Relaxed crystal structures

AlTa2O6 (P42/mnm), relaxed in PBE0:
{"group": "P4_2/mnm", "cell": {"a": 4.629, "c": 8.956}, "sites": [["Al", "2a", 0, 0, 0], ["Ta", "4e", 0, 0, 0.3395], ["O", "4f", 0.2861, 0.2861, 0], ["O", "8j", 0.3053, 0.3053, 0.3394]]}
